Relaxed structures from a DFT study of a Si dangling bond (backed by three C) near the interface of SiO2 on the polar faces of 4H-SiC

They can include metastable forms and reference structures, such as a clean host or a free molecule. Learned potentials proposed many of the starting structures, and made any amorphous part.

A reaction's end (C91ClH8O63Si120, net moment 1 μB), relaxed in r2SCAN:
283
Lattice="11.0972 0 0 -0.4268 11.089 0 -0.8096 0.6209 25.9901" pbc="T T T"
C 4.068 4.629 0.506
C 4.936 1.629 0.64
C 3.176 7.619 0.62
C 7.966 1.036 0.727
C 0.977 5.296 0.719
C 6.163 6.858 0.694
C 8.28 9.022 0.693
C 2.322 10.554 0.749
C 10.855 0.106 0.752
C 1.891 2.377 0.75
C 10.019 3.045 0.775
C 7.038 3.884 0.77
C 9.189 6.061 0.805
C 0.188 8.283 0.793
C 5.308 9.81 0.774
Si 3.631 2.892 1.228
Si 2.759 5.848 1.164
Si 6.601 2.169 1.339
Si 5.745 5.125 1.29
Si 7.859 7.316 1.343
Si 4.882 8.08 1.325
Si 1.9 8.812 1.333
Si 7.038 10.315 1.261
Si 1.464 0.655 1.369
Si 0.611 3.573 1.374
Si 8.743 4.312 1.38
Si -0.22 6.58 1.426
Si 9.988 9.494 1.367
Si 4.038 11.037 1.353
Si 9.638 1.359 1.485
C 2.754 5.838 3.119
C 6.599 2.145 3.227
C 3.624 2.892 3.156
C 5.733 5.106 3.189
C 7.88 7.313 3.226
C 4.882 8.066 3.209
C 1.909 8.799 3.223
C 10.004 9.515 3.25
C 7.038 10.306 3.183
C 4.038 11.03 3.232
C 1.472 0.662 3.251
C 9.606 1.382 3.321
C 0.623 3.603 3.253
C 8.74 4.351 3.254
C -0.217 6.566 3.28
Si 3.188 1.172 3.848
Si 5.314 3.381 3.834
Si 2.344 4.12 3.814
Si 7.443 5.589 3.847
Si 4.452 6.335 3.817
Si 1.5 7.066 3.844
Si 6.596 8.565 3.829
Si 6.175 0.423 3.852
Si 0.214 1.89 3.912
Si 8.303 2.627 3.881
Si 10.45 4.838 3.884
Si 9.586 7.798 3.881
Si 3.61 9.301 3.857
Si 0.623 10.021 3.872
Si 8.73 10.745 3.89
C 6.173 0.411 5.745
C 5.316 3.375 5.736
C 2.346 4.12 5.727
C 7.446 5.59 5.739
C 4.456 6.337 5.722
C 1.496 7.068 5.741
C 6.593 8.559 5.73
C 3.187 1.167 5.751
C 0.204 1.893 5.788
C 8.301 2.627 5.762
C 10.447 4.845 5.764
C 9.588 7.802 5.765
C 3.61 9.298 5.753
C 0.625 10.024 5.768
C 8.728 10.749 5.772
Si 1.485 0.664 6.398
Si 9.582 1.39 6.38
Si 6.589 2.132 6.37
Si 3.615 2.887 6.379
Si 0.643 3.624 6.377
Si 8.732 4.356 6.368
Si 5.733 5.106 6.354
Si 2.765 5.839 6.377
Si -0.213 6.573 6.369
Si 7.868 7.322 6.358
Si 4.887 8.061 6.365
Si 1.91 8.793 6.386
Si 10.014 9.526 6.395
Si 7.018 10.272 6.389
Si 4.039 11.02 6.383
C 8.735 4.355 8.246
C 5.729 5.108 8.237
C -0.209 6.579 8.247
C 7.865 7.329 8.236
C 1.481 0.667 8.289
C 9.58 1.388 8.254
C 6.584 2.123 8.252
C 3.614 2.881 8.278
C 0.647 3.626 8.257
C 2.76 5.838 8.277
C 4.888 8.06 8.262
C 1.908 8.793 8.278
C 10.014 9.531 8.281
C 7.017 10.276 8.281
C 4.036 11.016 8.279
Si 10.043 3.103 8.85
Si 6.996 3.855 8.833
Si 9.166 6.113 8.83
Si 7.876 0.915 8.911
Si 4.884 1.648 8.93
Si 1.911 2.398 8.924
Si 4.035 4.604 8.912
Si 1.054 5.344 8.916
Si 6.166 6.828 8.886
Si 3.19 7.562 8.916
Si 0.2 8.296 8.906
Si 8.298 9.043 8.902
Si 5.311 9.781 8.917
Si 2.333 10.519 8.914
Si -0.662 11.263 8.906
C 10.055 3.092 10.711
C 6.988 3.846 10.682
C 9.166 6.121 10.681
C 7.879 0.92 10.822
C 1.906 2.407 10.832
C 4.038 4.603 10.815
C 1.052 5.341 10.833
C 6.166 6.827 10.784
C 3.192 7.564 10.825
C 0.193 8.292 10.803
C 8.296 9.042 10.8
C 5.31 9.781 10.822
C 2.327 10.521 10.804
C -0.668 11.271 10.799
C 4.88 1.646 10.854
Si 8.736 4.353 11.102
Si 1.472 0.672 11.413
Si 6.602 2.161 11.443
Si 5.769 5.086 11.383
Si -0.253 6.559 11.423
Si 7.881 7.295 11.393
Si 1.897 8.793 11.429
Si 10.012 9.543 11.401
Si 7.019 10.279 11.44
Si 9.587 1.424 11.452
Si 3.604 2.895 11.494
Si 0.603 3.621 11.471
Si 2.769 5.838 11.462
Si 4.901 8.058 11.463
Si 4.023 10.998 11.474
C 8.747 4.338 12.823
C 1.472 0.673 13.271
C 5.812 5.072 13.258
C 7.894 7.267 13.298
C 1.881 8.797 13.31
C 10.011 9.562 13.276
C 7.018 10.28 13.331
C 9.581 1.452 13.43
C 6.61 2.172 13.371
C 3.588 2.907 13.448
C 0.566 3.627 13.434
C 2.802 5.841 13.367
C -0.288 6.531 13.351
C 4.916 8.056 13.404
C 4.021 10.983 13.395
Si 7.622 5.418 13.793
Si 9.585 7.826 13.841
Si 8.336 2.87 13.866
Si 10.178 4.778 13.896
Si 4.57 6.296 13.927
Si 1.449 7.058 13.918
Si 0.617 10.044 13.898
Si 8.722 10.786 13.934
Si 6.166 0.432 13.964
Si 3.162 1.143 13.962
Si 0.222 1.873 14.002
Si 5.344 3.409 13.964
Si 6.652 8.529 13.964
Si 3.562 9.23 14.031
Si 2.269 4.174 14.052
C 8.641 4.35 15.137
O 4.868 6.186 15.548
O 9.512 7.997 15.493
O 0.659 10.21 15.546
O 6.068 0.453 15.583
O 2.953 1.023 15.594
O 5.498 3.63 15.598
O 6.965 8.581 15.605
O 8.713 10.546 15.576
O 0.423 1.656 15.663
O 2.122 4.39 15.677
O 3.347 9.02 15.655
Si 1.529 0.547 16.229
H 8.594 4.368 16.221
Si 8.434 9.055 16.161
H 10.229 6.884 16.298
Si 5.223 4.933 16.529
Cl -0.319 5.783 16.806
O 2.475 6.777 16.943
Si 6.208 0.764 17.149
H 10.386 1.797 17.093
Si 2.426 5.159 17.084
Si 3.081 8.27 17.083
O 7.429 1.803 17.343
O 3.924 4.649 17.441
O 4.86 1.457 17.74
O 6.319 5.275 17.668
O 8.724 8.952 17.719
O 4.535 8.185 17.773
O 1.224 11.502 17.829
O 6.061 10.419 17.871
O 10.004 1.569 17.952
O 2.087 9.096 18.07
Si 8.592 2.172 18.408
O 1.608 4.62 18.376
O 8.696 3.79 18.582
Si 5.54 9.086 18.641
O 8.872 6.524 18.814
Si 1.472 10.322 18.941
Si 8.339 8.032 18.997
Si 4.55 2.208 19.147
O 6.734 8.099 19.083
O 2.988 2.579 19.311
Si 5.868 5.035 19.255
O 5.48 3.477 19.406
Si 8.66 5.092 19.552
O 0.051 10.011 19.637
Si 1.916 3.716 19.687
H 4.815 5.939 19.704
O 8.171 1.43 19.786
O 4.795 9.551 19.978
O 0.525 3.05 20.197
O 7.179 5.214 20.194
O 2.479 10.685 20.181
O 4.977 1.155 20.288
O 8.989 8.678 20.309
O 9.784 4.906 20.69
Si 4.035 10.772 20.682
Si -1.001 9.727 20.832
O 2.473 4.634 20.932
Si 8.681 1.184 21.294
Si -0.518 3.634 21.307
O 9.308 11.039 21.354
O 9.511 2.512 21.728
O 1.067 6.698 21.756
O -0.217 9.026 22.064
O 7.359 0.933 22.219
Si 1.664 5.251 22.2
O 4.517 10.674 22.227
O 0.414 4.231 22.516
Si 0.203 7.639 22.752
Si 5.627 11.525 23.068
O 9.972 6.801 23.197
O 2.529 5.53 23.539
O 5.228 1.574 23.833
O 1.144 7.923 24.046
O 8.84 4.459 24.093
O 4.102 3.699 24.217
O 9.773 2.029 24.308
O 5.09 5.983 24.313
O 3.943 8.175 24.263
O 6.684 8.241 24.272
O 2.398 10.113 24.329
O 8.713 10.372 24.325
O 6.162 10.647 24.302
O 0.005 11.229 24.325
O 2.625 1.578 24.359
Si 9.598 5.877 24.464
Si 3.687 5.175 24.616
Si 4.077 2.203 24.746
Si 5.328 7.508 24.816
Si 2.448 8.557 24.761
Si 7.32 9.666 24.829
Si 1.505 11.313 24.896
Si 9.638 11.621 24.878
Si 8.806 3.119 25.037
O 7.454 2.136 25.318
O -0.087 5.663 25.279
O 8.555 6.763 25.346
H 1.001 3.009 25.645
H 6.26 4.494 25.665
H -0.641 8.856 25.688
H 4.466 10.441 25.672

A reaction's end (C91ClH8O63Si120, net moment 1 μB), relaxed in r2SCAN:
283
Lattice="11.0972 0 0 -0.4268 11.089 0 -0.8096 0.6209 25.9901" pbc="T T T"
C 4.057 4.632 0.503
C 4.928 1.631 0.637
C 3.166 7.621 0.622
C 7.956 1.038 0.726
C 1.881 2.379 0.748
C 0.966 5.298 0.718
C 6.153 6.86 0.693
C 8.273 9.023 0.695
C 2.312 10.557 0.747
C 10.846 0.108 0.753
C 10.008 3.048 0.775
C 7.027 3.886 0.769
C 9.177 6.063 0.804
C 0.177 8.285 0.793
C 5.297 9.812 0.773
Si 3.62 2.894 1.224
Si 2.748 5.849 1.162
Si 6.59 2.171 1.339
Si 5.733 5.127 1.288
Si 7.848 7.318 1.344
Si 4.872 8.082 1.325
Si 1.89 8.815 1.333
Si 7.027 10.318 1.258
Si 1.454 0.657 1.368
Si 0.6 3.575 1.372
Si 8.732 4.314 1.379
Si -0.231 6.582 1.425
Si 9.978 9.496 1.367
Si 4.028 11.039 1.351
Si 9.628 1.361 1.484
C 2.741 5.838 3.118
C 1.46 0.664 3.249
C 6.585 2.146 3.226
C 3.611 2.893 3.154
C 5.72 5.107 3.188
C 7.867 7.314 3.226
C 4.869 8.068 3.209
C 1.896 8.801 3.222
C 9.992 9.517 3.25
C 7.025 10.307 3.181
C 4.026 11.032 3.231
C 9.594 1.383 3.32
C 0.61 3.604 3.252
C 8.727 4.351 3.253
C -0.23 6.567 3.279
Si 3.175 1.174 3.847
Si 5.3 3.381 3.833
Si 2.332 4.121 3.812
Si 7.429 5.589 3.846
Si 4.439 6.336 3.815
Si 1.487 7.068 3.842
Si 6.582 8.567 3.827
Si 6.161 0.424 3.851
Si 0.201 1.891 3.911
Si 8.289 2.627 3.88
Si 10.436 4.839 3.882
Si 9.573 7.8 3.879
Si 3.597 9.302 3.855
Si 0.61 10.022 3.871
Si 8.717 10.746 3.888
C 6.157 0.411 5.745
C 5.3 3.375 5.735
C 2.331 4.12 5.727
C 7.43 5.59 5.738
C 4.441 6.338 5.72
C 1.481 7.069 5.74
C 6.577 8.56 5.727
C 3.172 1.168 5.753
C 0.19 1.892 5.787
C 8.285 2.625 5.761
C 10.431 4.844 5.762
C 9.572 7.802 5.762
C 3.594 9.299 5.751
C 0.61 10.025 5.767
C 8.711 10.75 5.77
Si 1.47 0.664 6.399
Si 9.567 1.39 6.379
Si 6.573 2.132 6.37
Si 3.6 2.888 6.381
Si 0.628 3.623 6.375
Si 8.715 4.354 6.364
Si 5.716 5.105 6.353
Si 2.749 5.839 6.375
Si -0.229 6.574 6.365
Si 7.851 7.323 6.354
Si 4.87 8.062 6.363
Si 1.895 8.794 6.383
Si 9.998 9.527 6.391
Si 7.002 10.273 6.387
Si 4.024 11.021 6.384
C 8.716 4.351 8.241
C 5.709 5.106 8.237
C -0.229 6.578 8.243
C 7.844 7.329 8.229
C 1.465 0.666 8.291
C 9.564 1.388 8.253
C 6.566 2.121 8.253
C 3.598 2.881 8.283
C 0.63 3.624 8.255
C 2.743 5.838 8.275
C 4.868 8.06 8.259
C 1.891 8.794 8.276
C 9.996 9.533 8.276
C 6.998 10.275 8.28
C 4.018 11.016 8.283
Si 10.025 3.103 8.849
Si 6.976 3.853 8.832
Si 9.142 6.109 8.817
Si 7.861 0.913 8.909
Si 4.867 1.646 8.937
Si 1.894 2.397 8.925
Si 4.015 4.605 8.916
Si 1.037 5.342 8.908
Si 6.144 6.827 8.879
Si 3.17 7.562 8.914
Si 0.181 8.299 8.897
Si 8.28 9.042 8.898
Si 5.292 9.779 8.918
Si 2.316 10.518 8.918
Si -0.679 11.263 8.907
C 10.036 3.093 10.713
C 6.965 3.841 10.682
C 9.132 6.115 10.664
C 7.865 0.916 10.818
C 1.89 2.406 10.835
C 4.013 4.607 10.829
C 1.03 5.34 10.82
C 6.139 6.823 10.772
C 3.168 7.563 10.825
C 0.172 8.294 10.788
C 8.276 9.041 10.793
C 5.29 9.776 10.824
C 2.309 10.517 10.813
C -0.684 11.271 10.8
C 4.862 1.642 10.867
Si 8.711 4.35 11.1
Si 1.454 0.672 11.418
Si 6.592 2.154 11.445
Si 5.75 5.087 11.384
Si -0.291 6.558 11.379
Si 7.849 7.295 11.378
Si 1.874 8.792 11.428
Si 9.992 9.541 11.4
Si 7.001 10.276 11.438
Si 9.572 1.423 11.455
Si 3.585 2.895 11.504
Si 0.588 3.62 11.468
Si 2.738 5.843 11.465
Si 4.879 8.05 11.463
Si 4.006 10.989 11.488
C 8.719 4.335 12.824
C 1.46 0.675 13.275
C 5.793 5.069 13.259
C -0.333 6.536 13.269
C 7.85 7.268 13.267
C 1.849 8.782 13.319
C 9.991 9.559 13.274
C 6.998 10.276 13.323
C 9.571 1.454 13.437
C 6.611 2.16 13.369
C 0.554 3.63 13.436
C 2.746 5.863 13.396
C 4.891 8.036 13.404
C 4.004 10.964 13.416
C 3.574 2.913 13.466
Si 7.61 5.435 13.794
Si 9.531 7.819 13.834
Si 8.337 2.877 13.885
Si 5.349 3.394 13.948
Si 10.17 4.795 13.857
Si 4.541 6.28 13.942
Si 1.357 7.064 13.875
Si 0.591 10.047 13.903
Si 8.702 10.782 13.933
Si 6.156 0.422 13.978
Si 3.153 1.139 13.969
Si 0.212 1.874 14.012
Si 6.619 8.53 13.963
Si 2.246 4.184 14.076
Si 3.541 9.191 14.053
C 8.695 4.414 15.148
O 9.341 7.944 15.445
O 0.651 10.234 15.544
O 6.067 0.446 15.601
O 2.963 1.027 15.602
O 5.595 3.573 15.57
O 4.809 6.087 15.563
O 6.875 8.62 15.606
O 8.68 10.545 15.568
O 0.436 1.671 15.675
O 2.087 4.458 15.701
O 3.341 8.869 15.661
Cl 0.778 7.186 15.852
Si 8.381 9.044 16.136
Si 1.539 0.551 16.239
H 8.675 4.458 16.234
Si 5.241 4.833 16.52
H 10.426 1.756 17.111
Si 6.275 0.786 17.156
Si 2.534 5.058 17.157
Si 3.189 8.214 17.162
O 7.482 1.851 17.292
O 2.844 6.635 17.347
O 3.971 4.354 17.401
O 6.314 5.257 17.647
O 8.754 8.977 17.685
O 4.933 1.454 17.79
O 4.669 8.332 17.761
O 1.271 11.48 17.832
O 6.227 10.481 17.91
O 10.036 1.525 17.967
O 2.147 9.06 18.083
O 1.575 4.535 18.349
Si 8.634 2.175 18.383
O 8.775 3.793 18.516
O 8.992 6.492 18.677
Si 5.69 9.146 18.668
Si 8.444 8 18.932
Si 1.541 10.299 18.941
H 0.512 7.1 19.111
O 6.84 8.09 19.084
Si 4.604 2.223 19.186
Si 5.923 5.043 19.249
O 3.036 2.577 19.353
O 5.54 3.49 19.46
Si 8.744 5.096 19.478
Si 1.92 3.681 19.696
H 4.861 5.943 19.689
O 0.126 10.025 19.663
O 8.163 1.477 19.77
O 4.959 9.604 20.016
O 7.268 5.26 20.125
O 0.551 2.99 20.222
O 2.573 10.653 20.159
O 5.018 1.182 20.343
O 9.122 8.588 20.259
O 9.835 4.884 20.645
Si 4.109 10.778 20.695
Si -0.961 9.71 20.814
O 2.451 4.652 20.912
Si 8.679 1.174 21.267
Si -0.502 3.608 21.303
O 9.274 10.999 21.282
O 9.527 2.486 21.726
O 1.055 6.707 21.765
O -0.212 9.048 22.091
O 7.369 0.924 22.211
Si 1.654 5.258 22.194
O 4.529 10.667 22.257
O 0.413 4.226 22.514
Si 0.193 7.648 22.762
Si 5.639 11.534 23.077
O 9.958 6.808 23.197
O 2.526 5.532 23.528
O 5.236 1.591 23.828
O 8.829 4.462 24.091
O 1.131 7.915 24.061
O 4.093 3.703 24.217
O 9.761 2.032 24.31
O 5.084 5.987 24.312
O 3.93 8.175 24.265
O 6.67 8.253 24.27
O 2.384 10.11 24.327
O 8.714 10.369 24.326
O 6.171 10.67 24.322
O -0.001 11.244 24.322
O 2.629 1.575 24.354
Si 9.584 5.881 24.462
Si 3.679 5.18 24.611
Si 4.077 2.206 24.742
Si 5.318 7.513 24.815
Si 2.437 8.557 24.765
Si 7.318 9.67 24.833
Si 1.499 11.316 24.893
Si 9.631 11.625 24.878
Si 8.795 3.123 25.036
O 7.442 2.143 25.319
O -0.102 5.663 25.278
O 8.54 6.765 25.345
H 0.989 3.011 25.643
H 6.248 4.496 25.665
H -0.653 8.86 25.688
H 4.454 10.442 25.67

A reaction's end (C91ClH8O63Si120, net moment 1 μB), relaxed in r2SCAN:
283
Lattice="11.0972 0 0 -0.4268 11.089 0 -0.8096 0.6209 25.9901" pbc="T T T"
C 4.068 4.63 0.512
C 4.934 1.631 0.638
C 3.174 7.621 0.62
C 7.963 1.038 0.727
C 1.889 2.379 0.75
C 0.975 5.298 0.719
C 6.161 6.86 0.695
C 8.278 9.024 0.693
C 2.319 10.556 0.747
C 10.853 0.108 0.752
C 10.016 3.048 0.774
C 7.036 3.886 0.77
C 9.186 6.063 0.805
C 0.185 8.285 0.793
C 5.305 9.812 0.774
Si 3.629 2.893 1.23
Si 2.757 5.849 1.165
Si 6.598 2.171 1.339
Si 5.743 5.127 1.293
Si 7.857 7.318 1.344
Si 4.88 8.082 1.326
Si 1.897 8.814 1.334
Si 7.035 10.318 1.261
Si 1.461 0.658 1.369
Si 0.608 3.575 1.374
Si 8.74 4.314 1.381
Si -0.223 6.582 1.426
Si 9.985 9.496 1.368
Si 4.035 11.039 1.352
Si 9.635 1.361 1.485
C 2.751 5.84 3.119
C 1.469 0.665 3.25
C 6.596 2.147 3.226
C 3.621 2.894 3.156
C 5.731 5.108 3.191
C 7.877 7.316 3.226
C 4.879 8.068 3.209
C 1.906 8.802 3.222
C 10.001 9.518 3.249
C 7.035 10.308 3.182
C 4.035 11.032 3.231
C 9.603 1.384 3.32
C 0.62 3.605 3.252
C 8.738 4.353 3.254
C -0.221 6.568 3.28
Si 3.185 1.174 3.848
Si 5.311 3.383 3.835
Si 2.341 4.122 3.814
Si 7.44 5.591 3.848
Si 4.449 6.338 3.817
Si 1.497 7.069 3.844
Si 6.592 8.567 3.829
Si 6.172 0.425 3.852
Si 0.211 1.892 3.912
Si 8.3 2.629 3.881
Si 10.447 4.84 3.884
Si 9.583 7.801 3.881
Si 3.607 9.303 3.857
Si 0.62 10.023 3.872
Si 8.727 10.747 3.89
C 6.169 0.413 5.744
C 5.312 3.377 5.735
C 2.342 4.122 5.726
C 7.443 5.593 5.739
C 4.453 6.34 5.721
C 1.492 7.071 5.741
C 6.59 8.562 5.729
C 3.183 1.169 5.751
C 0.201 1.895 5.787
C 8.297 2.629 5.762
C 10.443 4.847 5.763
C 9.585 7.804 5.764
C 3.606 9.3 5.752
C 0.621 10.027 5.767
C 8.724 10.751 5.771
Si 1.481 0.666 6.398
Si 9.579 1.393 6.38
Si 6.585 2.134 6.37
Si 3.611 2.889 6.379
Si 0.64 3.626 6.377
Si 8.728 4.359 6.368
Si 5.729 5.108 6.354
Si 2.761 5.841 6.377
Si -0.216 6.576 6.369
Si 7.865 7.324 6.358
Si 4.883 8.063 6.365
Si 1.906 8.795 6.386
Si 10.01 9.528 6.395
Si 7.015 10.274 6.389
Si 4.036 11.022 6.383
C 8.731 4.357 8.245
C 5.725 5.11 8.236
C -0.213 6.581 8.246
C 7.861 7.331 8.234
C 1.477 0.669 8.288
C 9.576 1.391 8.252
C 6.58 2.125 8.251
C 3.61 2.884 8.277
C 0.643 3.629 8.256
C 2.756 5.84 8.277
C 4.884 8.062 8.261
C 1.904 8.795 8.277
C 10.01 9.533 8.28
C 7.013 10.278 8.28
C 4.032 11.018 8.279
Si 10.039 3.106 8.849
Si 6.991 3.857 8.831
Si 9.162 6.115 8.829
Si 7.873 0.917 8.91
Si 4.88 1.65 8.93
Si 1.907 2.401 8.924
Si 4.031 4.606 8.911
Si 1.05 5.346 8.916
Si 6.162 6.83 8.885
Si 3.186 7.564 8.916
Si 0.196 8.299 8.906
Si 8.295 9.045 8.902
Si 5.307 9.783 8.916
Si 2.329 10.522 8.915
Si -0.666 11.265 8.906
C 10.051 3.095 10.71
C 6.982 3.847 10.679
C 9.161 6.123 10.679
C 7.875 0.922 10.819
C 1.901 2.41 10.832
C 4.034 4.605 10.813
C 1.047 5.344 10.831
C 6.162 6.829 10.781
C 3.188 7.566 10.824
C 0.189 8.295 10.801
C 8.292 9.045 10.798
C 5.306 9.783 10.82
C 2.322 10.523 10.804
C -0.671 11.274 10.797
C 4.875 1.648 10.854
Si 8.731 4.356 11.097
Si 1.467 0.674 11.413
Si 6.598 2.162 11.44
Si 5.765 5.088 11.38
Si -0.258 6.563 11.423
Si 7.876 7.298 11.394
Si 1.892 8.795 11.429
Si 10.008 9.546 11.402
Si 7.016 10.28 11.438
Si 9.584 1.427 11.45
Si 3.599 2.898 11.494
Si 0.599 3.624 11.471
Si 2.763 5.84 11.461
Si 4.897 8.06 11.461
Si 4.019 10.999 11.473
C 8.737 4.339 12.817
C 1.468 0.676 13.273
C 5.806 5.073 13.255
C -0.295 6.534 13.344
C 7.888 7.268 13.295
C 1.876 8.799 13.31
C 10.008 9.566 13.273
C 7.014 10.281 13.327
C 9.577 1.456 13.427
C 6.606 2.171 13.367
C 0.56 3.631 13.437
C 2.796 5.842 13.366
C 4.911 8.056 13.402
C 4.017 10.983 13.395
C 3.582 2.911 13.452
Si 7.616 5.424 13.789
Si 8.331 2.871 13.862
Si 10.166 4.786 13.884
Si 4.564 6.297 13.923
Si 1.44 7.06 13.914
Si 9.579 7.827 13.861
Si 0.61 10.045 13.898
Si 8.718 10.789 13.933
Si 6.163 0.43 13.96
Si 3.159 1.145 13.961
Si 0.217 1.876 14.003
Si 5.342 3.409 13.958
Si 6.648 8.531 13.966
Si 3.558 9.229 14.029
Si 2.262 4.18 14.058
C 8.638 4.354 15.128
O 4.859 6.18 15.546
O 9.486 8.016 15.48
O 0.662 10.213 15.547
O 6.061 0.448 15.581
O 2.955 1.028 15.595
O 5.507 3.623 15.592
O 6.946 8.599 15.608
O 8.697 10.567 15.577
O 0.421 1.658 15.666
O 2.101 4.408 15.689
O 3.35 9.012 15.655
Si 8.437 9.059 16.139
Si 1.531 0.548 16.227
H 8.598 4.37 16.212
Si 5.222 4.926 16.516
Cl -0.235 5.805 16.658
O 2.501 6.766 16.969
Si 6.221 0.759 17.143
H 10.405 1.784 17.1
Si 2.433 5.151 17.108
Si 3.093 8.265 17.084
O 7.448 1.794 17.325
O 3.933 4.619 17.435
H 9.998 6.237 17.56
O 4.884 1.463 17.747
O 6.319 5.279 17.655
O 8.73 8.965 17.708
O 4.549 8.189 17.776
O 1.234 11.503 17.828
O 6.08 10.418 17.874
O 10.023 1.573 17.965
O 2.098 9.092 18.069
Si 8.601 2.162 18.397
O 1.646 4.636 18.428
O 8.692 3.787 18.566
Si 5.564 9.08 18.638
O 8.928 6.496 18.74
Si 1.491 10.323 18.936
Si 8.361 8.028 18.963
O 6.759 8.075 19.068
Si 4.582 2.209 19.158
Si 5.868 5.046 19.239
O 3.022 2.578 19.339
O 5.514 3.482 19.419
Si 8.664 5.071 19.545
O 0.072 10.011 19.642
Si 1.948 3.712 19.72
H 4.807 5.938 19.693
O 8.165 1.439 19.78
O 4.838 9.544 19.987
O 0.55 3.043 20.212
O 7.191 5.272 20.163
O 2.511 10.681 20.167
O 5.013 1.148 20.29
O 9.042 8.612 20.286
O 9.785 4.887 20.68
Si 4.063 10.766 20.678
Si -0.989 9.706 20.821
O 2.493 4.618 20.977
Si 8.678 1.17 21.283
Si -0.506 3.619 21.31
O 9.277 11.001 21.32
O 9.529 2.486 21.718
O 1.065 6.689 21.763
O -0.214 9.023 22.067
O 7.361 0.931 22.216
Si 1.663 5.247 22.223
O 4.523 10.669 22.229
O 0.405 4.229 22.524
Si 0.202 7.636 22.757
Si 5.628 11.527 23.07
O 9.967 6.8 23.196
O 2.513 5.534 23.566
O 5.226 1.579 23.826
O 1.14 7.923 24.049
O 8.836 4.46 24.09
O 4.098 3.703 24.216
O 9.767 2.03 24.307
O 5.085 5.986 24.314
O 3.94 8.179 24.263
O 6.679 8.246 24.271
O 2.393 10.114 24.327
O 8.711 10.373 24.324
O 6.163 10.655 24.307
O 0.002 11.236 24.322
O 2.625 1.579 24.356
Si 9.592 5.878 24.465
Si 3.685 5.176 24.628
Si 4.075 2.206 24.744
Si 5.325 7.511 24.817
Si 2.446 8.559 24.763
Si 7.319 9.669 24.831
Si 1.502 11.316 24.896
Si 9.636 11.624 24.879
Si 8.801 3.121 25.038
O 7.449 2.139 25.317
O -0.093 5.665 25.278
O 8.548 6.763 25.345
H 0.999 3.012 25.645
H 6.257 4.498 25.666
H -0.644 8.859 25.687
H 4.462 10.442 25.671
